Relaxed crystal structures

Cs2Al2Si3O10 (Fdd2), relaxed in r2SCAN:
{"group": "Fdd2", "cell": {"a": 17.923, "b": 18.995, "c": 6.564}, "sites": [["Cs", "16b", 0.0448, 0.1931, 0], ["Al", "16b", 0.0442, 0.0892, 0.4943], ["Si", "8a", 0, 0, 0.8781], ["Si", "16b", 0.0964, 0.4607, 0.7535], ["O", "16b", 0.0455, 0.0563, 0.7434], ["O", "16b", 0.0471, 0.413, 0.9045], ["O", "16b", 0.0594, 0.4578, 0.5233], ["O", "16b", 0.0703, 0.1781, 0.488], ["O", "16b", 0.1025, 0.0413, 0.3306]]}

BeAlB3O7 (P-43m), relaxed in r2SCAN:
{"group": "P-43m", "cell": {"a": 7.284}, "sites": [["Al", "4e", 0.3605, 0.3605, 0.3605], ["Be", "4e", 0.7452, 0.7452, 0.7452], ["B", "12h", 0.2481, 0.5, 0], ["O", "4e", 0.6198, 0.6198, 0.6198], ["O", "12i", 0.1352, 0.1352, 0.5987], ["O", "12i", 0.3637, 0.3637, 0.0985]]}

Be4Al5B11O28 (P2), relaxed in r2SCAN:
{"group": "P2", "cell": {"a": 7.403, "b": 7.323, "c": 7.326, "beta": 89.81}, "sites": [["Al", "2e", 0.3644, 0.3605, 0.3562], ["Al", "2e", 0.6394, 0.6353, 0.361], ["Al", "1b", 0, 0.2378, 0.5], ["Be", "2e", 0.7433, 0.7433, 0.7446], ["Be", "2e", 0.2619, 0.2522, 0.7509], ["B", "1b", 0, 0.7497, 0.5], ["B", "1c", 0.5, 0.248, 0], ["B", "1c", 0.5, 0.7502, 0], ["B", "2e", 0.2497, 0.5023, -0.0023], ["B", "2e", 0.2597, 0.9898, 0.5097], ["B", "2e", 0.4948, -0.0037, 0.2471], ["B", "2e", 0.0049, 0.5053, 0.2396], ["O", "2e", 0.6187, 0.6168, 0.6206], ["O", "2e", 0.3792, 0.3784, 0.6189], ["O", "2e", 0.1557, 0.1149, 0.6198], ["O", "2e", 0.8593, 0.8611, 0.5923], ["O", "2e", 0.1369, 0.606, 0.1276], ["O", "2e", 0.8637, 0.4041, 0.1349], ["O", "2e", 0.592, 0.1341, 0.1359], ["O", "2e", 0.3993, 0.863, 0.1331], ["O", "2e", 0.3643, 0.3641, 0.0955], ["O", "2e", 0.6328, 0.6346, 0.1003], ["O", "2e", 0.3642, 0.0946, 0.3668], ["O", "2e", 0.6236, 0.8914, 0.3631], ["O", "2e", 0.1113, 0.3734, 0.3445], ["O", "2e", 0.9051, 0.6363, 0.3608]]}

Be4Al5B11O28 (P1), relaxed in r2SCAN:
{"group": "P1", "cell": {"a": 7.347, "b": 7.357, "c": 7.344, "alpha": 89.56, "beta": 89.75, "gamma": 90.29}, "sites": [["Al", "1a", 0.3605, 0.3605, 0.3565], ["Al", "1a", 0.6484, 0.3595, 0.639], ["Al", "1a", 0.6428, 0.6373, 0.3607], ["Al", "1a", 0.3636, 0.6399, 0.6373], ["Al", "1a", 0.2432, 0.2433, 0.7562], ["Be", "1a", 0.7461, 0.7435, 0.741], ["Be", "1a", 0.2609, 0.7434, 0.2557], ["Be", "1a", 0.7464, 0.2551, 0.257], ["Be", "1a", 0.9973, 0.245, 0.4919], ["B", "1a", 0.0014, 0.7499, 0.4976], ["B", "1a", 0.5088, 0.2491, 0.0045], ["B", "1a", 0.5044, 0.7512, 0.0004], ["B", "1a", 0.2517, 0.5086, 0.0036], ["B", "1a", 0.7537, 0.5029, 0.0026], ["B", "1a", 0.2528, 0.9918, 0.4983], ["B", "1a", 0.7519, 0.997, 0.4907], ["B", "1a", 0.5018, -0.0024, 0.2485], ["B", "1a", 0.5107, 0.9932, 0.7497], ["B", "1a", 0.0073, 0.501, 0.2477], ["B", "1a", 0.9916, 0.507, 0.7524], ["O", "1a", 0.6207, 0.6169, 0.6199], ["O", "1a", 0.3843, 0.6178, 0.3802], ["O", "1a", 0.3824, 0.3803, 0.6203], ["O", "1a", 0.6199, 0.3801, 0.3812], ["O", "1a", 0.1366, 0.1127, 0.5982], ["O", "1a", 0.8537, 0.1267, 0.3899], ["O", "1a", 0.864, 0.8613, 0.5916], ["O", "1a", 0.1423, 0.858, 0.4011], ["O", "1a", 0.1407, 0.6059, 0.1334], ["O", "1a", 0.8629, 0.6054, 0.8675], ["O", "1a", 0.8662, 0.4061, 0.1361], ["O", "1a", 0.1289, 0.412, 0.8751], ["O", "1a", 0.5998, 0.1369, 0.1386], ["O", "1a", 0.4133, 0.126, 0.8723], ["O", "1a", 0.4056, 0.8638, 0.1334], ["O", "1a", 0.6045, 0.8611, 0.8636], ["O", "1a", 0.3657, 0.3633, 0.0946], ["O", "1a", 0.639, 0.364, 0.904], ["O", "1a", 0.6361, 0.6351, 0.0994], ["O", "1a", 0.368, 0.6368, 0.9009], ["O", "1a", 0.3657, 0.0951, 0.3635], ["O", "1a", 0.6387, 0.0957, 0.6353], ["O", "1a", 0.6312, 0.8958, 0.3636], ["O", "1a", 0.3722, 0.8967, 0.6366], ["O", "1a", 0.1085, 0.371, 0.3533], ["O", "1a", 0.9003, 0.3696, 0.6482], ["O", "1a", 0.9053, 0.6355, 0.3627], ["O", "1a", 0.0986, 0.6377, 0.6383]]}
